Relaxed surfaces of SnInTa2V4 (P4/mmm)

Miller indices refer to the conventional cell with roughly a = 4.6 Å, c = 6.4 Å. A slab's termination, or an adsorbate's site, needn't be the most stable one. Unless it was free, the lattice is the bulk crystal's, which may come from another functional.

A (100) slab (3 In, 3 Sn, 6 Ta and 12 V atoms, net moment 0.6 μB), relaxed in r2SCAN with the first 8 atoms held:
24
Lattice="4.5529 0 0 0 6.4318 0 0 0 26.2821" pbc="T T F"
Ta 2.276 0 12.003
V 0 1.598 12.003
In 2.276 3.216 12.003
V 0 4.834 12.003
Sn 0 0 14.279
V 2.276 1.598 14.279
Ta 0 3.216 14.279
V 2.276 4.834 14.279
In 2.276 3.217 7.183
Ta 2.276 0.049 7.543
V 0 4.898 7.521
V 0 1.578 7.551
V 2.276 1.624 9.687
Ta 0 3.236 9.68
V 2.276 4.814 9.689
Sn 0 0.001 9.761
In 2.276 3.216 16.517
Ta 2.276 -0.001 16.589
V 0 1.578 16.598
V 0 4.853 16.598
V 2.276 1.618 18.737
Ta 0 3.215 18.748
V 2.276 4.813 18.737
Sn 0 0 19.153

A (112) slab (5 In, 5 Sn, 10 Ta and 20 V atoms, net moment 2.3 μB), relaxed in r2SCAN:
40
Lattice="6.4387 0 0 0 9.1008 0 0 0 24.0146" pbc="T T F"
Sn 0.005 4.541 7.147
In 0.015 0.002 7.21
V 4.784 2.292 7.54
Ta 3.202 4.552 7.514
V 1.635 6.798 7.547
V 4.793 6.802 7.516
V 1.644 2.297 7.564
Ta 3.185 9.092 7.577
Ta 6.429 2.271 9.695
V 1.592 4.538 9.678
V 4.854 4.54 9.681
Ta 6.427 6.815 9.702
V 1.599 9.099 9.701
V 4.852 9.096 9.702
Sn 3.23 2.27 9.771
In 3.228 6.816 9.776
V 1.61 2.261 11.995
V 4.849 2.259 11.998
In 0.006 4.541 12.007
Ta 3.225 4.541 12.007
V 1.61 6.82 12.02
V 4.849 6.822 12.016
Sn 0.009 9.091 12.007
Ta 3.227 9.091 12.007
In 3.228 2.265 14.239
Sn 3.23 6.812 14.244
Ta 6.427 2.266 14.313
V 1.592 4.544 14.336
V 4.854 4.542 14.333
Ta 6.429 6.81 14.32
V 1.599 9.083 14.314
V 4.852 9.086 14.313
Ta 3.185 9.09 16.438
V 1.635 2.283 16.468
V 4.793 2.279 16.498
Ta 3.202 4.53 16.501
V 1.644 6.785 16.45
V 4.784 6.789 16.475
In 0.015 9.08 16.804
Sn 0.005 4.54 16.868

A (103) slab (12 In, 12 Sn, 24 Ta and 48 V atoms), relaxed in r2SCAN:
96
Lattice="9.1057 0 0 0 15.0972 0 0 0 26.5379" pbc="T T F"
In 2.272 14.203 7.413
Sn 0.007 6.63 7.471
V 4.536 6.667 7.869
V 6.851 14.078 7.874
V 2.28 1.868 8.123
V 9.101 9.387 8.092
Ta 2.224 4.815 8.559
Ta 6.876 4.877 8.611
Ta 9.098 12.335 8.587
Ta 4.57 12.417 8.646
V 2.216 7.472 8.968
V 6.886 7.53 8.956
V 0.076 14.996 8.973
V 4.471 15.087 8.958
Sn 8.978 2.696 9.162
Sn 4.681 2.782 9.177
In 2.406 10.273 9.169
In 6.709 10.331 9.182
V 4.571 5.484 9.792
V 6.813 13.045 9.862
V 9.102 5.404 9.982
V 2.28 13.003 9.961
Ta 6.828 0.724 10.246
Ta 4.548 8.266 10.247
Ta 2.261 0.687 10.387
Ta 0.012 8.219 10.376
V 2.275 3.394 10.795
V 6.838 3.468 10.837
V 0.012 10.942 10.8
V 4.542 11.036 10.862
In 6.79 6.183 11.348
Sn 4.586 13.746 11.35
In 2.322 6.13 11.357
Sn 9.067 13.678 11.359
V 4.567 1.395 11.761
V 9.072 1.36 11.762
V 2.302 8.916 11.774
V 6.809 8.937 11.769
Ta 0.002 4.071 12.344
Ta 4.549 4.105 12.301
Ta 2.275 11.629 12.338
Ta 6.832 11.657 12.315
V 0.003 6.824 12.786
V 4.553 6.89 12.788
V 2.268 14.367 12.781
V 6.835 14.429 12.768
In 2.268 2.028 13.262
In 6.821 2.073 13.271
Sn 0.003 9.575 13.259
Sn 4.555 9.623 13.275
V 0 12.308 13.746
V 4.555 12.374 13.748
V 2.283 4.769 13.766
V 6.821 4.831 13.753
Ta 4.554 0.03 14.19
Ta 2.279 7.541 14.219
Ta 6.828 7.569 14.196
Ta 9.102 15.093 14.232
V 0.014 2.706 14.773
V 4.519 2.742 14.772
V 2.256 10.261 14.765
V 6.855 10.283 14.76
Sn 0.033 5.452 15.184
Sn 4.515 5.52 15.175
In 2.237 13.015 15.186
In 6.875 13.068 15.177
V 2.285 0.633 15.697
V 6.827 0.707 15.738
V 9.095 8.162 15.672
V 4.565 8.256 15.734
Ta 6.814 3.414 16.147
Ta 4.565 10.979 16.158
Ta 2.275 3.377 16.288
Ta 9.101 10.932 16.287
V 6.833 6.195 16.573
V 4.549 13.795 16.551
V 2.26 6.153 16.672
V 0.018 13.714 16.742
Sn 0.127 1.319 17.357
Sn 4.425 1.405 17.372
In 2.156 8.867 17.352
In 6.959 8.925 17.365
V 9.024 4.111 17.576
V 4.629 4.202 17.561
V 2.333 11.669 17.578
V 6.769 11.726 17.566
Ta 0.018 6.781 17.887
Ta 4.545 6.863 17.947
Ta 2.324 14.321 17.923
Ta 6.776 14.383 17.975
V 6.832 2.234 18.411
V 4.548 9.811 18.442
V 2.299 5.12 18.66
V 9.089 12.531 18.665
In 6.825 4.996 19.121
Sn 4.56 12.568 19.063

A (211) slab (12 In, 12 Sn, 24 Ta and 48 V atoms), relaxed in r2SCAN:
96
Lattice="9.1008 0 0 4.5358 15.0935 0 0 0 26.5469" pbc="T T F"
In 6.831 7.34 7.407
Sn 4.541 14.879 7.468
V 2.245 7.241 7.869
V 9.076 14.841 7.883
V 9.083 2.543 8.105
V 6.834 10.1 8.108
Ta 4.51 5.546 8.631
Ta 9.107 5.495 8.584
Ta 6.791 13.053 8.567
Ta 11.388 13.098 8.635
V 2.217 0.626 8.976
V 6.891 0.659 8.958
V 4.628 8.176 8.951
V 9.013 8.189 8.952
In 2.387 3.449 9.193
Sn 6.691 3.423 9.164
In 4.412 10.958 9.173
Sn 9.216 10.999 9.214
V 2.288 6.176 9.848
V 9.099 13.715 9.832
V 6.809 6.137 9.952
V 4.535 13.671 9.989
Ta 11.363 8.954 10.241
Ta 4.556 1.416 10.255
Ta 9.11 1.368 10.378
Ta 6.82 8.926 10.386
V 9.081 4.086 10.794
V 4.564 4.168 10.85
V 6.809 11.646 10.788
V 11.373 11.707 10.859
Sn 6.859 14.374 11.349
In 9.127 6.833 11.357
Sn 4.507 6.873 11.351
In 11.327 14.427 11.364
V 2.301 2.054 11.773
V 6.816 2.092 11.766
V 4.503 9.618 11.779
V 9.121 9.612 11.777
Ta 2.273 4.795 12.32
Ta 6.83 4.781 12.334
Ta 4.543 12.325 12.346
Ta 9.085 12.338 12.311
V 4.538 0.019 12.789
V 6.813 7.519 12.79
V 11.371 7.584 12.776
V 4.559 15.074 12.779
Sn 9.116 2.727 13.259
In 4.55 2.764 13.282
In 6.821 10.278 13.26
Sn 11.355 10.314 13.283
V 4.557 5.523 13.752
V 9.101 5.457 13.766
V 6.832 13.023 13.752
V 11.348 13.061 13.763
Ta 2.286 0.704 14.231
Ta 6.828 0.717 14.195
Ta 9.098 8.247 14.222
Ta 4.541 8.261 14.208
V 2.25 3.43 14.765
V 6.867 3.424 14.763
V 4.555 10.95 14.776
V 9.07 10.988 14.768
In 2.244 6.209 15.185
Sn 6.864 6.169 15.191
In 4.58 13.708 15.178
Sn 9.047 13.761 15.193
V 9.098 1.334 15.683
V 6.806 8.873 15.692
V 11.39 8.955 15.747
V 4.561 1.395 15.754
Ta 4.551 4.116 16.156
Ta 11.361 11.674 16.164
Ta 9.109 4.087 16.3
Ta 6.814 11.626 16.286
V 4.562 6.904 16.59
V 11.372 14.464 16.552
V 9.082 6.865 16.694
V 6.807 14.42 16.71
Sn 2.155 2.042 17.328
In 8.984 9.592 17.348
In 6.959 2.083 17.369
Sn 4.679 9.619 17.377
V 2.357 4.853 17.59
V 6.743 4.866 17.59
V 4.48 12.382 17.583
V 9.154 12.416 17.566
Ta 6.86 7.496 17.91
Ta 4.519 15.036 17.906
Ta 11.365 7.546 17.958
Ta 9.115 15.083 17.974
V 4.537 2.942 18.433
V 11.388 10.499 18.437
V 9.126 5.8 18.673
V 6.831 13.294 18.658
In 4.54 5.701 19.134
Sn 11.365 13.256 19.073

A (113) slab (12 In, 12 Sn, 24 Ta and 48 V atoms, net moment 1.8 μB), relaxed in r2SCAN:
96
Lattice="6.4387 0 0 0 23.2074 0 0 0 25.6067" pbc="T T F"
In 3.221 1.755 7.429
Ta 6.437 1.756 7.738
V 1.571 15.611 8.022
Sn 0.006 17.953 8.023
V 1.567 3.979 8.057
V 4.866 3.978 8.057
Sn 3.222 6.262 8.051
V 4.879 15.666 8.059
Ta 6.424 6.213 8.418
Ta 3.25 17.809 8.409
V 1.58 8.425 8.847
V 1.691 20.058 8.818
V 4.776 20.073 8.82
V 4.848 8.42 8.875
In 3.224 10.755 8.963
In 0.012 22.306 8.977
Ta 3.231 22.403 9.188
Ta 6.411 10.658 9.315
V 1.608 1.329 9.726
V 4.837 1.327 9.726
V 1.517 12.936 9.719
V 4.899 12.979 9.683
Sn 3.208 15.138 10.147
Ta 0.028 15.186 10.135
Ta 3.219 3.574 10.177
Sn 6.438 3.553 10.235
V 1.625 5.798 10.547
V 4.808 5.801 10.544
V 1.595 17.421 10.508
V 4.843 17.413 10.503
Ta 0.008 19.643 10.942
Ta 3.2 8.028 10.996
In 3.226 19.642 11.031
In 0 8.02 11.066
V 1.614 10.275 11.414
V 4.807 10.266 11.416
V 1.591 21.893 11.39
V 4.861 21.892 11.386
Ta 3.212 12.485 11.865
Ta 0.005 0.889 11.957
Sn 3.224 0.878 11.95
Sn 6.422 12.469 11.957
V 1.596 14.704 12.348
V 4.828 14.713 12.349
V 1.629 3.103 12.395
V 4.814 3.105 12.401
In 3.218 5.348 12.826
Ta 6.437 5.352 12.837
Ta 3.217 16.947 12.77
In 6.438 16.951 12.781
V 1.595 19.194 13.206
V 4.848 19.196 13.212
V 1.609 7.586 13.257
V 4.816 7.595 13.259
Sn 3.203 9.83 13.649
Ta 3.225 21.41 13.649
Ta 6.431 9.814 13.742
Sn 0.005 21.421 13.656
V 1.642 0.407 14.22
V 4.81 0.406 14.217
V 1.588 12.033 14.191
V 4.833 12.024 14.193
In 3.22 14.279 14.541
In 0.007 2.657 14.576
Ta 6.42 14.271 14.611
Ta 3.228 2.656 14.665
V 1.624 4.886 15.104
V 4.814 4.878 15.099
V 1.589 16.498 15.063
V 4.844 16.501 15.059
Ta 0 18.725 15.43
Sn 3.218 18.746 15.371
Ta 3.248 7.113 15.472
Sn 6.427 7.161 15.46
V 1.68 9.32 15.923
V 4.737 9.363 15.888
V 1.618 20.972 15.881
V 4.828 20.97 15.88
Ta 3.192 11.641 16.292
Ta 0.011 23.103 16.419
In 0.004 11.544 16.643
In 3.232 23.2 16.63
V 1.629 13.879 16.732
V 1.557 2.226 16.787
V 4.911 2.241 16.789
V 4.8 13.874 16.76
Ta 0.031 4.49 17.198
Ta 3.205 16.086 17.189
V 1.66 6.633 17.547
V 1.647 18.321 17.55
Sn 3.225 4.346 17.584
V 4.791 6.688 17.585
Sn 0.002 16.037 17.556
V 4.786 18.32 17.55
Ta 3.218 20.543 17.869
In 0.002 20.544 18.178
